Relaxed surfaces of S7Sc37Si30 (Amm2)

Miller indices refer to the conventional cell with roughly a = 3.9 Å, b = 64.7 Å, c = 11.0 Å. A slab's termination, or an adsorbate's site, needn't be the most stable one. Unless it was free, the lattice is the bulk crystal's, which may come from another functional.

A (013) slab (21 S, 111 Sc and 90 Si atoms, net moment 8.8 μB), relaxed in r2SCAN with the first 82 atoms held:
222
Lattice="3.9208 0 0 0 97.399 0 0 0 25.7908" pbc="T T F"
S 0 32.052 10.947
Sc 0 34.664 10.864
Sc 0 61.797 11.021
Sc 0 94.196 11.11
Sc 0 29.447 11.159
Si 0 26.625 11.261
Si 0 59.076 11.254
Si 0 91.515 11.26
Sc 1.96 24.396 11.384
Sc 1.96 56.859 11.387
Sc 1.96 89.319 11.383
Si 1.96 21.622 11.543
Si 1.96 54.087 11.543
Si 1.96 86.55 11.544
Sc 0 19.44 11.666
Sc 0 51.906 11.666
Sc 0 84.369 11.666
Si 0 16.667 11.823
Si 0 49.133 11.823
Si 0 81.597 11.823
Sc 1.96 14.483 11.947
Sc 1.96 46.949 11.947
Sc 1.96 79.414 11.946
Si 1.96 11.713 12.104
Si 1.96 44.18 12.103
Si 1.96 76.643 12.103
Sc 0 9.536 12.225
Sc 0 42.003 12.228
Sc 0 74.462 12.228
Si 0 6.769 12.384
Si 0 39.232 12.375
Si 0 71.686 12.384
Sc 1.96 4.617 12.503
Sc 1.96 37.093 12.502
Sc 1.96 69.575 12.494
S 1.96 2.009 12.62
S 1.96 67.069 12.597
S 1.96 34.548 12.707
S 1.96 62.17 12.874
S 1.96 94.765 12.883
S 1.96 29.77 12.977
Sc 1.96 27.219 13.06
Sc 1.96 59.668 13.054
Sc 1.96 64.638 13.057
Sc 1.96 92.161 13.06
Si 0 25.079 13.176
Si 0 57.558 13.183
Si 0 90.01 13.185
Sc 0 22.309 13.341
Sc 0 54.782 13.341
Sc 0 87.242 13.338
Si 1.96 20.132 13.463
Si 1.96 52.601 13.463
Si 1.96 85.065 13.463
Sc 1.96 17.363 13.62
Sc 1.96 49.83 13.619
Sc 1.96 82.295 13.62
Si 0 15.179 13.743
Si 0 47.648 13.743
Si 0 80.111 13.743
Sc 0 12.406 13.9
Sc 0 44.876 13.899
Sc 0 77.338 13.9
Si 1.96 10.225 14.023
Si 1.96 42.695 14.023
Si 1.96 75.156 14.023
Sc 1.96 7.453 14.181
Sc 1.96 39.925 14.176
Sc 1.96 72.381 14.178
Si 0 5.235 14.298
Si 0 37.729 14.301
Si 0 70.153 14.307
Sc 0 2.505 14.374
Sc 0 35.048 14.454
Sc 0 67.338 14.523
S 0 64.725 14.606
Sc 0 94.47 14.681
Sc 0 29.47 14.77
Sc 0 62.12 14.818
Si 0 26.79 14.92
Si 0 59.298 14.921
Si 0 91.749 14.914
Si 0 25.976 7.47
Si 0 58.545 7.477
Si 0 91.023 7.49
Sc 1.96 24.102 7.732
Sc 1.96 56.575 7.734
Sc 0 61.263 7.731
Sc 1.96 89.045 7.727
Si 1.96 21.183 7.768
Si 1.96 53.652 7.758
Si 1.96 86.118 7.757
Sc 0 93.752 7.762
Si 0 16.267 8.04
Sc 0 19.218 8.006
Si 0 48.722 8.04
Sc 0 51.679 8
Si 0 81.195 8.039
Sc 0 84.145 7.996
Si 1.96 11.352 8.324
Sc 1.96 14.297 8.274
Si 1.96 43.781 8.32
Sc 1.96 46.749 8.275
Si 1.96 76.278 8.324
Sc 1.96 79.227 8.272
Sc 0 9.389 8.537
Sc 0 41.812 8.546
Sc 0 74.321 8.532
Si 0 6.48 8.62
Si 0 38.846 8.63
Si 0 71.409 8.626
Sc 1.96 4.567 8.768
Sc 1.96 36.947 8.826
Sc 1.96 69.504 8.757
S 1.96 34.421 9.018
S 1.96 67.025 9.047
S 1.96 2.108 9.129
Sc 1.96 26.994 9.223
S 1.96 61.995 9.205
S 1.96 29.53 9.322
S 1.96 94.452 9.269
Sc 1.96 59.359 9.379
Sc 1.96 91.818 9.392
Si 0 24.856 9.521
Sc 1.96 31.985 9.537
Si 0 57.289 9.488
Si 0 89.745 9.485
Sc 0 22.053 9.644
Sc 0 54.509 9.623
Sc 0 86.969 9.616
Si 1.96 19.928 9.762
Si 1.96 52.393 9.758
Si 1.96 84.855 9.756
Sc 1.96 17.122 9.906
Sc 1.96 49.581 9.901
Sc 1.96 82.052 9.902
Si 0 14.997 10.034
Si 0 47.45 10.034
Si 0 79.922 10.033
Sc 0 12.194 10.188
Sc 0 44.64 10.178
Sc 0 77.123 10.186
Si 1.96 10.062 10.307
Si 1.96 42.501 10.311
Si 1.96 74.988 10.308
Sc 1.96 7.279 10.479
Sc 1.96 39.701 10.464
Sc 1.96 72.202 10.48
Si 0 5.129 10.584
Si 0 37.502 10.615
Sc 0 67.275 10.612
Si 0 70.034 10.58
Sc 0 2.411 10.718
Sc 1.96 24.588 15.088
Sc 1.96 57.069 15.076
Sc 1.96 89.55 15.098
Si 1.96 21.785 15.255
Si 1.96 54.272 15.253
Si 1.96 86.749 15.255
Sc 0 19.657 15.383
Sc 0 52.136 15.385
Sc 0 84.609 15.39
Si 0 16.845 15.535
Si 0 49.328 15.532
Si 0 81.797 15.531
Sc 1.96 14.712 15.666
Sc 1.96 47.197 15.666
Sc 1.96 79.668 15.663
Si 1.96 11.898 15.814
Si 1.96 44.39 15.809
Si 1.96 76.857 15.808
Sc 0 74.744 15.948
Sc 0 9.767 15.952
Sc 0 42.275 15.951
Si 0 6.974 16.091
Si 0 39.498 16.078
Si 0 71.974 16.074
S 1.96 2.304 16.16
Sc 1.96 4.895 16.172
Sc 1.96 37.425 16.183
Sc 1.96 69.909 16.175
S 1.96 34.779 16.303
S 1.96 67.315 16.371
S 1.96 94.885 16.416
S 1.96 30.012 16.495
S 1.96 62.21 16.451
Sc 1.96 92.326 16.715
Sc 1.96 27.31 16.762
Sc 1.96 59.788 16.755
Si 0 25.397 16.902
Si 0 57.896 16.892
Si 0 90.422 16.917
Sc 0 22.476 17.004
Sc 0 54.963 17.019
Sc 0 87.442 17.019
Sc 1.96 97.3 17.128
Si 1.96 20.504 17.245
Si 1.96 52.993 17.244
Si 1.96 85.47 17.246
Sc 1.96 17.547 17.292
Sc 1.96 50.03 17.291
Sc 1.96 82.5 17.29
Si 0 15.57 17.527
Si 0 48.058 17.527
Si 0 80.526 17.526
Sc 0 12.601 17.575
Sc 0 45.103 17.569
Sc 0 77.572 17.566
Sc 0 2.769 17.719
Si 1.96 10.622 17.809
Sc 0 35.484 17.798
Sc 1.96 40.2 17.835
Si 1.96 43.128 17.81
Sc 0 67.995 17.83
Sc 1.96 72.681 17.826
Si 1.96 75.602 17.81
Sc 1.96 7.653 17.85
Sc 0 29.473 17.988
Si 0 5.635 18.058
Si 0 38.215 18.074
Si 0 70.71 18.078
S 0 0.424 18.586

A (013) slab (21 S, 111 Sc and 90 Si atoms, net moment 12.4 μB), relaxed in r2SCAN with the first 80 atoms held:
222
Lattice="3.9208 0 0 0 97.399 0 0 0 25.7124" pbc="T T F"
S 1.96 2.343 10.833
S 1.96 34.683 10.856
S 1.96 67.222 10.943
S 1.96 30.039 11.119
S 1.96 94.844 11.11
S 1.96 62.443 11.213
Sc 1.96 27.435 11.296
Sc 1.96 59.892 11.296
Sc 1.96 92.341 11.29
Sc 1.96 97.311 11.293
Si 0 25.284 11.42
Si 0 57.752 11.412
Si 0 90.231 11.419
Sc 0 22.516 11.574
Sc 0 54.982 11.577
Sc 0 87.455 11.577
Si 1.96 20.339 11.699
Si 1.96 52.805 11.699
Si 1.96 85.274 11.699
Sc 1.96 17.57 11.855
Sc 1.96 50.036 11.856
Sc 1.96 82.504 11.855
Si 0 15.385 11.979
Si 0 47.852 11.979
Si 0 80.321 11.979
Sc 0 12.613 12.136
Sc 0 45.079 12.136
Sc 0 77.549 12.135
Si 1.96 10.431 12.259
Si 1.96 42.898 12.259
Si 1.96 75.368 12.259
Sc 1.96 7.656 12.414
Sc 1.96 40.126 12.416
Sc 1.96 72.598 12.412
Si 0 5.428 12.543
Si 0 37.908 12.534
Si 0 70.402 12.537
Sc 0 35.179 12.61
Sc 0 67.721 12.69
S 0 0 12.842
Sc 0 2.612 12.759
Sc 0 29.744 12.917
Sc 0 62.144 13.005
Si 0 27.024 13.15
Sc 0 94.794 13.054
Si 0 59.463 13.156
Si 0 91.971 13.157
Sc 1.96 24.807 13.283
Sc 1.96 57.267 13.279
Sc 1.96 89.743 13.28
Si 1.96 22.034 13.438
Si 1.96 54.497 13.439
Si 1.96 86.968 13.439
Sc 0 19.854 13.562
Sc 0 52.316 13.562
Sc 0 84.786 13.562
Si 0 17.08 13.719
Si 0 49.544 13.719
Si 0 82.014 13.719
Sc 1.96 14.896 13.843
Sc 1.96 47.361 13.842
Sc 1.96 79.829 13.842
Si 1.96 12.127 13.999
Si 1.96 44.591 13.999
Si 1.96 77.06 13.999
Sc 0 9.951 14.124
Sc 0 42.41 14.124
Sc 0 74.883 14.12
Si 0 7.18 14.271
Si 0 39.634 14.28
Si 0 72.115 14.28
Sc 1.96 5.04 14.398
Sc 1.96 37.523 14.39
Sc 1.96 69.963 14.398
S 1.96 35.016 14.493
S 1.96 67.356 14.516
S 1.96 2.496 14.603
S 1.96 30.118 14.77
S 1.96 62.713 14.779
S 1.96 95.117 14.873
Si 0 25.145 7.646
Sc 1.96 27.064 7.579
Si 0 57.717 7.643
Sc 1.96 59.629 7.629
S 1.96 62.18 7.578
Sc 1.96 91.975 7.562
S 1.96 94.468 7.576
S 1.96 29.546 7.668
Si 0 90.071 7.656
Si 1.96 20.269 7.902
Sc 0 22.247 7.897
Si 1.96 52.773 7.896
Sc 0 54.757 7.898
Sc 1.96 64.64 7.884
Si 1.96 85.201 7.904
Sc 0 87.168 7.887
Si 0 15.345 8.176
Sc 1.96 17.331 8.184
Si 0 47.827 8.174
Sc 1.96 49.817 8.185
Si 0 80.275 8.177
Sc 1.96 82.259 8.182
Si 1.96 10.405 8.451
Sc 0 12.395 8.463
Si 1.96 42.887 8.452
Sc 0 44.878 8.466
Si 1.96 75.327 8.452
Sc 0 77.319 8.461
Si 0 37.973 8.733
Sc 1.96 72.344 8.729
Si 0 5.444 8.754
Sc 1.96 7.459 8.751
Sc 1.96 39.966 8.758
Si 0 70.335 8.755
Sc 0 2.679 9.229
Sc 0 94.398 9.155
Sc 0 29.425 9.278
Sc 0 35.296 9.308
S 0 64.738 9.34
Sc 0 67.313 9.269
Si 0 26.707 9.445
Sc 0 62.09 9.398
Si 0 91.662 9.439
Si 0 59.271 9.466
Sc 1.96 24.56 9.586
Sc 1.96 57.07 9.562
Sc 1.96 89.497 9.586
Si 1.96 21.774 9.729
Si 1.96 54.27 9.729
Si 1.96 86.711 9.728
Sc 0 19.641 9.849
Sc 0 52.129 9.838
Sc 0 84.574 9.85
Si 0 16.837 10.012
Si 0 49.319 10.011
Si 0 81.771 10.01
Sc 1.96 14.704 10.124
Sc 1.96 47.185 10.12
Sc 1.96 79.634 10.123
Si 1.96 11.893 10.292
Si 1.96 44.371 10.294
Si 1.96 76.821 10.29
Sc 0 9.761 10.393
Sc 0 42.247 10.401
Sc 0 74.685 10.39
Si 0 6.976 10.574
Si 0 39.464 10.581
Si 0 71.892 10.559
Sc 1.96 4.907 10.711
Sc 1.96 37.37 10.712
Sc 1.96 69.8 10.699
Sc 1.96 27.595 14.985
Sc 1.96 32.59 15.047
Sc 1.96 60.017 14.992
Sc 1.96 92.47 14.977
Si 0 25.522 15.136
Si 0 57.927 15.118
Si 0 90.387 15.116
Sc 0 22.724 15.305
Sc 0 55.145 15.305
Sc 0 87.612 15.3
Si 1.96 20.584 15.408
Si 1.96 53.023 15.406
Si 1.96 85.492 15.405
Sc 1.96 17.769 15.573
Sc 1.96 50.217 15.576
Sc 1.96 82.685 15.574
Si 0 15.633 15.688
Si 0 48.086 15.687
Si 0 80.555 15.685
Sc 0 12.83 15.848
Sc 0 45.283 15.851
Sc 0 77.75 15.852
Si 1.96 10.695 15.97
Si 1.96 43.148 15.969
Si 1.96 75.616 15.97
Sc 1.96 7.912 16.107
Sc 1.96 40.363 16.106
Sc 1.96 72.829 16.119
Si 0 5.769 16.248
Si 0 38.191 16.242
Si 0 70.678 16.242
Sc 0 29.987 16.331
Sc 0 62.11 16.336
Sc 0 3.054 16.426
Sc 0 67.962 16.382
Sc 0 94.545 16.385
Sc 0 35.297 16.519
S 0 32.55 16.651
Si 0 27.093 16.939
Sc 1.96 57.428 16.945
Sc 1.96 89.887 16.936
Sc 1.96 25.057 16.962
Si 0 59.425 16.956
Si 0 91.88 16.959
Sc 0 20.088 17.236
Si 1.96 22.082 17.244
Sc 0 52.518 17.235
Si 1.96 54.508 17.247
Sc 0 84.985 17.233
Si 1.96 86.973 17.247
Sc 1.96 15.144 17.515
Si 0 17.13 17.52
Sc 1.96 47.592 17.515
Si 0 49.576 17.523
Sc 1.96 80.058 17.512
Si 0 82.044 17.522
Sc 0 10.233 17.807
Si 1.96 12.203 17.794
Sc 0 42.678 17.807
Si 1.96 44.652 17.796
Sc 0 75.144 17.804
Si 1.96 77.12 17.797
S 1.96 2.935 18.042
Si 0 7.331 18.046
Si 0 39.778 18.033
S 1.96 67.82 17.986
Sc 1.96 5.418 18.121
S 1.96 35.413 18.107
Sc 1.96 37.87 18.107
Sc 1.96 70.306 18.102
Si 0 72.227 18.05

A (151) slab (21 S, 111 Sc and 90 Si atoms, net moment 8 μB), relaxed in r2SCAN with the first 99 atoms held:
222
Lattice="11.6749 0 0 -2.5456 33.7038 0 0 0 27.8333" pbc="T T F"
Sc 4.456 4.696 11.647
Sc 6.172 25.26 11.649
Sc 0.743 9.805 11.726
Si 4.856 12.032 11.721
Si -1.391 27.533 11.656
Si 0.335 25.834 11.812
Sc 4.448 28.096 11.817
Si 6.583 10.287 11.864
Sc 10.69 12.611 11.885
Sc 1.732 1.774 11.97
S 7.706 2.077 12.106
Sc 5.514 19.982 12.065
Si 9.625 22.255 12.073
S 4.153 7.085 12.215
Si -0.323 20.556 12.229
Sc 3.788 22.826 12.236
Sc 10.034 7.408 12.324
Sc -1.39 30.203 12.417
Si 2.721 32.522 12.438
Sc 4.857 14.706 12.483
Si 8.967 16.978 12.49
Si -0.981 15.279 12.646
Si 4.439 30.766 12.575
Sc 8.556 33.004 12.574
Sc 3.13 17.545 12.652
Sc 9.626 24.927 12.834
Si 2.062 27.197 12.841
Sc 4.189 9.494 12.915
Si 8.302 11.708 12.906
Si 3.788 25.494 12.996
Sc 7.898 27.76 13
Si 10.033 9.99 13.059
Sc 2.472 12.268 13.069
Sc 5.32 1.529 13.23
Sc 8.968 19.645 13.25
S 11.074 1.813 13.28
Si 1.403 21.919 13.257
S 7.706 6.68 13.417
Si 3.13 20.217 13.413
Sc 7.241 22.489 13.42
Sc 1.732 7.009 13.461
Sc 2.06 29.87 13.602
Si 6.171 32.145 13.609
Sc 8.31 14.375 13.669
Si 0.745 16.641 13.674
Sc 0.327 32.642 13.749
Si 2.471 14.939 13.829
Sc 6.582 17.208 13.836
Si 7.9 30.425 13.761
S 5.259 4.047 13.925
Sc 1.403 24.589 14.018
Si 5.515 26.855 14.023
Sc 7.649 9.14 14.097
Si 0.088 11.372 14.094
Si 1.807 9.627 14.234
Si 7.241 25.156 14.18
Sc -0.322 27.429 14.187
Sc 8.717 1.023 14.345
Sc 5.922 11.928 14.251
S 2.836 1.355 14.423
Sc 0.745 19.309 14.434
Si 4.856 21.578 14.44
S 11.074 6.286 14.554
Si 6.583 19.879 14.596
Sc -0.982 22.153 14.604
Sc 5.32 6.554 14.661
Sc 5.511 29.524 14.782
Si -2.056 31.834 14.799
Sc 0.085 14.038 14.852
Si 4.198 16.301 14.857
Si -0.323 30.103 14.949
Sc 3.786 32.321 14.94
Si 5.924 14.6 15.013
Sc 10.035 16.874 15.02
Sc 3.139 3.684 15.199
Sc 4.856 24.249 15.201
Si 8.967 26.521 15.208
Sc -0.573 8.793 15.278
Si 3.54 11.02 15.273
Si 5.267 9.275 15.416
Sc 9.374 11.6 15.437
Si -0.981 24.822 15.364
Sc 3.131 27.085 15.369
Sc 0.416 0.763 15.521
Sc 4.197 18.97 15.617
Si 8.309 21.243 15.625
S 6.389 1.065 15.658
S 2.836 6.073 15.767
Si 10.035 19.545 15.781
Sc 2.472 21.815 15.788
Sc 8.717 6.396 15.876
Sc 3.54 13.694 16.035
Si 7.65 15.966 16.042
Sc 8.968 29.192 15.969
Si 1.404 31.51 15.99
Si 3.123 29.754 16.126
Sc 7.239 31.993 16.126
Si 9.377 14.268 16.198
Sc 1.813 16.533 16.203
S 1.806 8.198 7.827
Sc 0.864 18.967 8.095
Sc 1.916 10.64 8.337
Sc 5.597 29.206 8.436
Sc 0.288 13.603 8.52
Si -0.889 23.158 8.52
Si 0.964 21.728 8.558
Sc 5.088 23.918 8.829
Si 0.337 16.413 8.928
Si 10.182 17.965 8.863
Si 5.701 32.005 8.912
Si 3.913 33.542 8.963
Sc -0.354 8.333 9.161
Si 3.261 28.188 9.234
Si 9.501 12.692 9.287
Sc 4.412 18.639 9.256
Sc -0.68 25.835 9.334
Si 5.102 26.657 9.272
Si -0.475 11.034 9.372
Sc 3.653 13.297 9.612
Si 2.706 22.994 9.564
Sc 9.283 28.832 9.568
Sc -1.332 20.667 9.703
Si 4.508 21.356 9.689
Si 7.534 33.107 9.886
Sc 6.353 2.467 10.037
S 8.938 7.676 9.952
Sc 8.617 23.511 9.951
Sc 3.433 30.907 10.049
S 6.342 5.039 10.133
Sc 2.796 8.056 10.133
Sc 9.707 15.377 10.111
Si 3.851 16.029 10.103
Si 2.079 17.687 10.089
Si 9.26 31.523 10.108
Sc 1.648 33.628 10.255
Sc 7.956 18.236 10.37
Si 6.853 27.939 10.414
Sc 2.769 25.633 10.494
Si 8.561 26.233 10.466
Sc 8.948 10.138 10.583
Si 3.216 10.661 10.621
Si 1.382 12.355 10.579
Sc 0.99 28.455 10.685
Sc 7.274 12.942 10.793
Sc 2.062 20.353 10.836
S 3.999 2.346 10.904
Si 7.902 20.929 10.919
Si 6.185 22.628 10.867
Sc 0.34 23.177 11.042
Sc 10.037 1.856 11.064
S 0.65 7.211 11.154
Sc 6.823 30.565 11.198
Si -0.777 32.883 11.153
Sc 6.694 7.404 11.264
Sc 1.398 15.046 11.274
Si 7.258 15.646 11.325
Si 5.534 17.328 11.272
Si 0.975 31.163 11.289
Sc -0.313 17.905 11.43
Sc 5.111 33.316 11.411
Sc 8.305 23.905 16.393
Sc 2.859 8.488 16.48
Si 0.739 26.157 16.52
Si 7.003 10.652 16.569
Sc 1.145 11.258 16.648
Si 2.459 24.454 16.572
Sc 6.581 26.705 16.593
S 9.76 0.857 16.712
Si 8.748 8.947 16.724
Sc 4.048 0.54 16.759
Sc 7.662 18.632 16.759
S 6.454 5.756 16.95
Sc 0.557 6.03 16.856
Sc 5.876 21.456 16.942
Si 1.797 19.154 17.009
Si 0.085 20.858 16.973
Sc 6.967 13.371 17.118
Sc 0.742 28.855 17.132
Si 4.87 31.113 17.127
Si 6.581 29.379 17.302
Sc -0.996 31.632 17.276
Si 1.152 13.92 17.4
Si -0.639 15.549 17.388
Sc 5.22 16.209 17.359
S 4.079 3.103 17.473
Sc 0.02 23.577 17.491
Sc 6.325 8.146 17.585
Si 4.136 25.741 17.734
Sc -1.714 26.423 17.743
Sc 7.449 0.04 17.831
Si 0.409 8.589 17.841
Si 10.405 10.282 17.774
Sc 4.554 10.946 17.784
Sc 3.964 5.67 17.946
Sc -0.62 18.264 17.864
Si 5.929 24.098 17.868
S 1.54 0.399 17.958
Sc 1.736 2.877 18.076
Sc 9.327 21.249 18.105
Sc 10.495 12.941 18.23
Si 5.392 18.901 18.198
Si 3.548 20.438 18.161
Sc 4.208 28.521 18.298
Si 8.386 30.741 18.446
Sc 2.545 31.366 18.431
Si 4.736 13.625 18.613
Si 2.913 15.172 18.565
Sc 3.554 23.175 18.615
Si -1.544 29.127 18.57
Sc 8.219 33.441 18.707
Si 9.522 23.933 18.922
Si 7.673 25.371 18.856
S 5.196 0.036 18.977
Si 4.08 8.294 18.982
Si 2.251 9.892 18.954
Sc 3.043 17.909 18.994
S 1.577 5.091 19.129
Sc 2.372 12.633 19.373
Sc 7.707 28.19 19.398
Sc 5.956 31.071 19.558
Sc 1.733 7.438 19.786
S 6.199 33.498 20.089
